Relaxed surfaces of YLaV2O6 (P21/m)

Miller indices refer to the conventional cell with roughly a = 5.4 Å, b = 7.7 Å, c = 5.6 Å, beta = 90.3°. A slab's termination, or an adsorbate's site, needn't be the most stable one. Unless it was free, the lattice is the bulk crystal's, which may come from another functional.

A (12-1) slab (8 La, 48 O, 16 V and 8 Y atoms), relaxed in r2SCAN:
80
Lattice="7.6285 0 0 0.2688 11.0702 0 0 0 26.1954" pbc="T T F"
O 5.997 4.967 8.034
O 5.894 10.492 8.018
O 1.572 3.06 8.087
O 2.334 8.627 8.063
O 3.653 1.248 8.548
La 0.244 9.625 8.839
V 5.823 6.547 8.932
V 5.501 1.089 8.958
V 1.815 1.439 8.974
La 3.623 3.962 8.988
O 3.855 6.359 9.01
V 2.026 6.996 8.96
O 7.676 7.237 9.005
Y 4.008 9.781 9.012
O 7.483 1.212 9.223
Y 7.479 3.903 9.228
O 5.515 2.878 10.003
O 1.554 5.183 10.059
O 5.358 8.375 10.099
O 2.284 10.735 10.119
O 2.266 2.386 10.616
O 5.102 0.148 10.651
O 6.161 5.658 10.666
O 2.129 7.839 10.712
O 7.659 9.525 11.232
Y 0.197 6.954 11.519
La 4.088 6.84 11.605
O 7.578 3.52 11.697
V 5.658 3.949 11.704
V 1.852 4.022 11.7
O 3.766 4.416 11.669
V 5.759 9.502 11.731
V 1.941 9.559 11.73
La 7.208 1.105 11.77
Y 3.452 1.09 11.928
O 3.849 9.543 12.14
O 1.538 0.208 12.809
O 5.178 2.271 12.83
O 6.127 7.798 12.841
O 1.416 5.632 12.872
O 6.213 10.606 13.323
O 2.182 2.897 13.366
O 5.822 4.961 13.387
O 1.501 8.441 13.354
O 3.779 6.696 14.055
Y 3.908 4.078 14.268
La 0.152 4.064 14.426
O 3.594 0.752 14.527
V 5.508 1.146 14.495
V 1.702 1.22 14.492
O 7.41 1.649 14.498
V 1.869 6.737 14.464
V 5.687 6.68 14.466
La 3.541 9.398 14.591
Y 7.432 9.284 14.676
O 7.598 6.713 14.963
O 2.257 5.02 15.544
O 5.499 8.4 15.484
O 1.468 10.58 15.53
O 5.093 2.782 15.58
O 5.344 5.504 16.077
O 2.27 7.864 16.097
O 6.075 11.056 16.136
O 1.844 2.291 16.193
Y 7.51 1.266 16.967
O 7.505 3.956 16.972
La 3.737 1.207 17.207
V 5.545 3.729 17.222
V 1.858 4.079 17.238
Y 3.62 6.458 17.184
O 7.581 9.002 17.191
V 5.603 9.243 17.235
O 3.774 9.88 17.185
V 1.805 9.692 17.263
La 7.384 6.614 17.356
O 3.706 3.92 17.648
O 5.788 2.109 18.109
O 5.295 7.612 18.133
O 1.363 0.202 18.161
O 1.734 5.747 18.178

A (12-1) slab with H added as an adsorbate (1 H, 8 La, 48 O, 16 V and 8 Y atoms, net moment 1 μB), relaxed in r2SCAN with the first 40 atoms held:
81
Lattice="7.6285 0 0 0.2688 11.0702 0 0 0 26.1954" pbc="T T F"
O 1.572 3.06 6.837
O 5.997 4.967 6.784
O 2.334 8.627 6.813
O 5.894 10.492 6.768
O 3.653 1.248 7.298
La 0.244 9.625 7.589
V 5.501 1.089 7.708
V 1.815 1.439 7.724
La 3.623 3.962 7.738
V 5.823 6.547 7.682
V 2.026 6.996 7.71
O 3.855 6.359 7.76
O 7.676 7.237 7.755
Y 4.008 9.781 7.762
O 7.483 1.212 7.973
Y 7.479 3.903 7.978
O 5.515 2.878 8.753
O 1.554 5.183 8.809
O 5.358 8.375 8.849
O 2.284 10.735 8.869
O 5.102 0.148 9.401
O 2.266 2.386 9.366
O 6.161 5.658 9.416
O 2.129 7.839 9.462
O 7.659 9.525 9.982
Y 0.197 6.954 10.269
O 7.578 3.52 10.447
O 3.766 4.416 10.419
La 4.088 6.84 10.355
La 7.208 1.105 10.52
V 5.658 3.949 10.454
V 1.852 4.022 10.45
V 5.759 9.502 10.481
V 1.941 9.559 10.48
Y 3.452 1.09 10.678
O 3.849 9.543 10.89
O 1.538 0.208 11.559
O 5.178 2.271 11.58
O 1.416 5.632 11.622
O 6.127 7.798 11.591
O 2.188 2.895 12.107
O 5.814 4.969 12.133
O 1.497 8.433 12.109
O 6.213 10.606 12.08
O 3.772 6.699 12.796
Y 3.914 4.076 13.03
V 1.699 1.218 13.223
V 5.507 1.156 13.248
O 7.41 1.651 13.233
La 0.142 4.069 13.154
V 1.863 6.735 13.238
V 5.682 6.685 13.217
O 3.594 0.761 13.281
La 3.537 9.392 13.344
Y 7.438 9.268 13.422
O 7.588 6.699 13.74
O 5.504 8.416 14.226
O 2.245 5.009 14.286
O 1.455 10.586 14.266
O 5.113 2.796 14.359
O 5.295 5.485 14.814
O 5.8 0.044 14.923
O 1.84 2.298 14.904
O 2.307 7.859 14.866
Y 7.516 1.322 15.688
O 7.518 3.921 15.659
La 3.689 1.222 15.936
O 7.574 8.997 15.938
O 3.762 9.932 15.899
V 1.842 4.087 15.95
Y 3.636 6.446 16.001
V 5.603 9.289 15.966
V 1.787 9.697 15.998
V 5.525 3.773 16.055
La 7.283 6.565 16.178
O 3.621 3.857 16.348
O 1.353 0.24 16.872
O 5.791 2.231 16.885
O 1.703 5.703 16.907
O 5.238 7.706 16.872
H 5.684 5.052 17.243

A (12-1) slab with H added as an adsorbate (1 H, 8 La, 48 O, 16 V and 8 Y atoms, net moment 0.3 μB), relaxed in r2SCAN with the first 40 atoms held:
81
Lattice="7.6285 0 0 0.2688 11.0702 0 0 0 26.1954" pbc="T T F"
O 1.572 3.06 6.837
O 5.997 4.967 6.784
O 2.334 8.627 6.813
O 5.894 10.492 6.768
O 3.653 1.248 7.298
La 0.244 9.625 7.589
V 5.501 1.089 7.708
V 1.815 1.439 7.724
La 3.623 3.962 7.738
V 5.823 6.547 7.682
V 2.026 6.996 7.71
O 3.855 6.359 7.76
O 7.676 7.237 7.755
Y 4.008 9.781 7.762
O 7.483 1.212 7.973
Y 7.479 3.903 7.978
O 5.515 2.878 8.753
O 1.554 5.183 8.809
O 5.358 8.375 8.849
O 2.284 10.735 8.869
O 5.102 0.148 9.401
O 2.266 2.386 9.366
O 6.161 5.658 9.416
O 2.129 7.839 9.462
O 7.659 9.525 9.982
Y 0.197 6.954 10.269
O 7.578 3.52 10.447
O 3.766 4.416 10.419
La 4.088 6.84 10.355
La 7.208 1.105 10.52
V 5.658 3.949 10.454
V 1.852 4.022 10.45
V 5.759 9.502 10.481
V 1.941 9.559 10.48
Y 3.452 1.09 10.678
O 3.849 9.543 10.89
O 1.538 0.208 11.559
O 5.178 2.271 11.58
O 1.416 5.632 11.622
O 6.127 7.798 11.591
O 2.187 2.894 12.121
O 5.824 4.959 12.128
O 1.507 8.457 12.13
O 6.224 10.603 12.074
O 3.779 6.687 12.83
Y 3.912 4.085 13.008
V 5.508 1.141 13.222
V 1.708 1.214 13.245
O 7.413 1.66 13.247
La 0.153 4.083 13.162
V 1.874 6.734 13.219
V 5.691 6.677 13.215
O 3.597 0.733 13.269
La 3.543 9.385 13.356
Y 7.421 9.288 13.454
O 7.605 6.718 13.74
O 5.095 2.767 14.324
O 2.261 4.998 14.305
O 5.496 8.397 14.251
O 1.447 10.621 14.356
O 5.363 5.458 14.84
O 2.277 7.858 14.9
O 6.08 11.042 14.857
O 1.856 2.239 14.976
Y 7.478 1.258 15.653
O 7.514 3.909 15.716
La 3.802 1.196 15.922
Y 3.622 6.387 15.919
V 5.554 3.72 15.962
V 1.856 4.038 15.993
O 7.522 9.001 16.04
V 5.587 9.191 16.019
V 1.83 9.551 15.992
O 3.806 9.902 16.036
La 7.384 6.589 16.104
O 3.713 3.89 16.41
O 5.813 2.074 16.856
O 1.726 5.705 16.938
O 5.266 7.544 16.885
O 1.321 0.3 17.105
H 1.138 0.191 18.041

A (12-1) slab with H added as an adsorbate (1 H, 8 La, 48 O, 16 V and 8 Y atoms, net moment 1 μB), relaxed in r2SCAN with the first 40 atoms held:
81
Lattice="7.6285 0 0 0.2688 11.0702 0 0 0 26.1954" pbc="T T F"
O 1.572 3.06 6.837
O 5.997 4.967 6.784
O 2.334 8.627 6.813
O 5.894 10.492 6.768
O 3.653 1.248 7.298
La 0.244 9.625 7.589
V 5.501 1.089 7.708
V 1.815 1.439 7.724
La 3.623 3.962 7.738
V 5.823 6.547 7.682
V 2.026 6.996 7.71
O 3.855 6.359 7.76
O 7.676 7.237 7.755
Y 4.008 9.781 7.762
O 7.483 1.212 7.973
Y 7.479 3.903 7.978
O 5.515 2.878 8.753
O 1.554 5.183 8.809
O 5.358 8.375 8.849
O 2.284 10.735 8.869
O 5.102 0.148 9.401
O 2.266 2.386 9.366
O 6.161 5.658 9.416
O 2.129 7.839 9.462
O 7.659 9.525 9.982
Y 0.197 6.954 10.269
O 7.578 3.52 10.447
O 3.766 4.416 10.419
La 4.088 6.84 10.355
La 7.208 1.105 10.52
V 5.658 3.949 10.454
V 1.852 4.022 10.45
V 5.759 9.502 10.481
V 1.941 9.559 10.48
Y 3.452 1.09 10.678
O 3.849 9.543 10.89
O 1.538 0.208 11.559
O 5.178 2.271 11.58
O 1.416 5.632 11.622
O 6.127 7.798 11.591
O 2.178 2.893 12.129
O 1.511 8.421 12.14
O 6.2 10.603 12.073
O 5.797 4.986 12.159
O 3.753 6.723 12.818
Y 3.873 4.1 13.065
O 3.596 0.726 13.245
V 1.701 1.216 13.245
La 0.165 4.06 13.177
V 1.845 6.738 13.242
V 5.665 6.662 13.225
V 5.509 1.145 13.269
O 7.408 1.645 13.266
La 3.564 9.393 13.312
Y 7.384 9.253 13.395
O 7.569 6.694 13.709
O 5.476 8.376 14.193
O 2.206 5.076 14.311
O 1.469 10.543 14.29
O 5.025 2.761 14.352
O 5.274 5.466 14.848
O 5.823 0.013 14.919
O 1.862 2.234 14.916
O 2.254 7.901 14.997
O 7.46 3.894 15.623
Y 7.527 1.369 15.841
O 7.529 8.918 15.823
V 1.733 9.63 15.879
O 3.735 9.936 15.86
La 3.753 1.245 16.011
V 5.501 3.743 15.974
Y 3.526 6.327 15.991
V 5.538 9.207 15.954
V 1.783 3.893 16.145
La 7.347 6.526 16.118
O 3.673 3.911 16.415
O 5.225 7.618 16.842
O 5.766 2.135 16.894
O 1.637 5.683 16.968
O 1.444 10.915 16.957
H 1.417 2.639 17.332

A (12-1) slab (8 La, 48 O, 16 V and 8 Y atoms), relaxed in HSE06+D4 with the first 40 atoms held:
80
Lattice="7.6285 0 0 0.2688 11.0702 0 0 0 26.1954" pbc="T T F"
O 1.572 3.06 6.837
O 5.997 4.967 6.784
O 2.334 8.627 6.813
O 5.894 10.492 6.768
O 3.653 1.248 7.298
La 0.244 9.625 7.589
V 5.501 1.089 7.708
V 1.815 1.439 7.724
La 3.623 3.962 7.738
V 5.823 6.547 7.682
V 2.026 6.996 7.71
O 3.855 6.359 7.76
O 7.676 7.237 7.755
Y 4.008 9.781 7.762
O 7.483 1.212 7.973
Y 7.479 3.903 7.978
O 5.515 2.878 8.753
O 1.554 5.183 8.809
O 5.358 8.375 8.849
O 2.284 10.735 8.869
O 5.102 0.148 9.401
O 2.266 2.386 9.366
O 6.161 5.658 9.416
O 2.129 7.839 9.462
O 7.659 9.525 9.982
Y 0.197 6.954 10.269
O 7.578 3.52 10.447
O 3.766 4.416 10.419
La 4.088 6.84 10.355
La 7.208 1.105 10.52
V 5.658 3.949 10.454
V 1.852 4.022 10.45
V 5.759 9.502 10.481
V 1.941 9.559 10.48
Y 3.452 1.09 10.678
O 3.849 9.543 10.89
O 1.538 0.208 11.559
O 5.178 2.271 11.58
O 1.416 5.632 11.622
O 6.127 7.798 11.591
O 2.186 2.889 12.107
O 5.824 4.951 12.132
O 1.492 8.426 12.097
O 6.232 10.617 12.053
O 3.772 6.688 12.747
Y 3.898 4.074 12.985
La 0.167 4.052 13.136
O 3.586 0.697 13.247
V 5.502 1.135 13.216
V 1.697 1.207 13.222
O 7.413 1.671 13.232
V 1.862 6.726 13.195
V 5.68 6.67 13.189
La 3.512 9.381 13.312
Y 7.42 9.265 13.396
O 7.587 6.681 13.699
O 2.258 5.008 14.246
O 5.479 8.384 14.167
O 1.449 10.562 14.233
O 5.038 2.74 14.282
O 5.318 5.483 14.807
O 2.281 7.836 14.822
O 1.852 2.26 14.928
O 6.076 11.032 14.862
O 7.494 3.948 15.607
Y 7.498 1.244 15.663
La 3.752 1.178 15.892
V 5.531 3.71 15.901
V 1.846 4.051 15.932
Y 3.6 6.408 15.895
O 7.561 8.937 15.851
V 5.582 9.211 15.922
O 3.764 9.892 15.861
La 7.358 6.584 16.038
V 1.784 9.669 15.96
O 3.691 3.922 16.385
O 5.781 2.09 16.779
O 5.269 7.59 16.809
O 1.31 0.158 16.86
O 1.697 5.705 16.854

A (12-1) slab with H added as an adsorbate (1 H, 8 La, 48 O, 16 V and 8 Y atoms, net moment 1 μB), relaxed in HSE06+D4 with the first 40 atoms held:
81
Lattice="7.6285 0 0 0.2688 11.0702 0 0 0 26.1954" pbc="T T F"
O 1.572 3.06 6.837
O 5.997 4.967 6.784
O 2.334 8.627 6.813
O 5.894 10.492 6.768
O 3.653 1.248 7.298
La 0.244 9.625 7.589
V 5.501 1.089 7.708
V 1.815 1.439 7.724
La 3.623 3.962 7.738
V 5.823 6.547 7.682
V 2.026 6.996 7.71
O 3.855 6.359 7.76
O 7.676 7.237 7.755
Y 4.008 9.781 7.762
O 7.483 1.212 7.973
Y 7.479 3.903 7.978
O 5.515 2.878 8.753
O 1.554 5.183 8.809
O 5.358 8.375 8.849
O 2.284 10.735 8.869
O 5.102 0.148 9.401
O 2.266 2.386 9.366
O 6.161 5.658 9.416
O 2.129 7.839 9.462
O 7.659 9.525 9.982
Y 0.197 6.954 10.269
O 7.578 3.52 10.447
O 3.766 4.416 10.419
La 4.088 6.84 10.355
La 7.208 1.105 10.52
V 5.658 3.949 10.454
V 1.852 4.022 10.45
V 5.759 9.502 10.481
V 1.941 9.559 10.48
Y 3.452 1.09 10.678
O 3.849 9.543 10.89
O 1.538 0.208 11.559
O 5.178 2.271 11.58
O 1.416 5.632 11.622
O 6.127 7.798 11.591
O 2.194 2.885 12.099
O 5.816 4.959 12.129
O 1.489 8.416 12.103
O 6.227 10.615 12.065
O 3.764 6.697 12.739
Y 3.906 4.076 13.011
La 0.165 4.059 13.115
V 5.496 1.143 13.223
V 1.689 1.203 13.198
O 7.407 1.668 13.211
V 1.857 6.72 13.221
V 5.672 6.667 13.189
O 3.581 0.703 13.265
La 3.507 9.368 13.314
Y 7.424 9.235 13.385
O 7.574 6.659 13.727
O 2.251 5.003 14.244
O 5.482 8.393 14.154
O 1.421 10.566 14.22
O 5.057 2.746 14.325
O 5.261 5.433 14.777
O 2.311 7.833 14.847
O 5.787 0.034 14.92
O 1.834 2.264 14.877
O 7.468 3.894 15.538
Y 7.513 1.29 15.613
O 7.548 8.931 15.85
O 3.745 9.931 15.824
La 3.669 1.191 15.866
V 1.806 4.047 15.914
V 5.575 9.246 15.904
V 1.762 9.663 15.938
V 5.513 3.733 15.996
Y 3.608 6.372 15.955
La 7.264 6.527 16.107
O 3.64 3.826 16.328
O 1.318 0.206 16.802
O 5.797 2.261 16.824
O 5.209 7.662 16.787
O 1.67 5.667 16.851
H 5.701 4.992 17.17
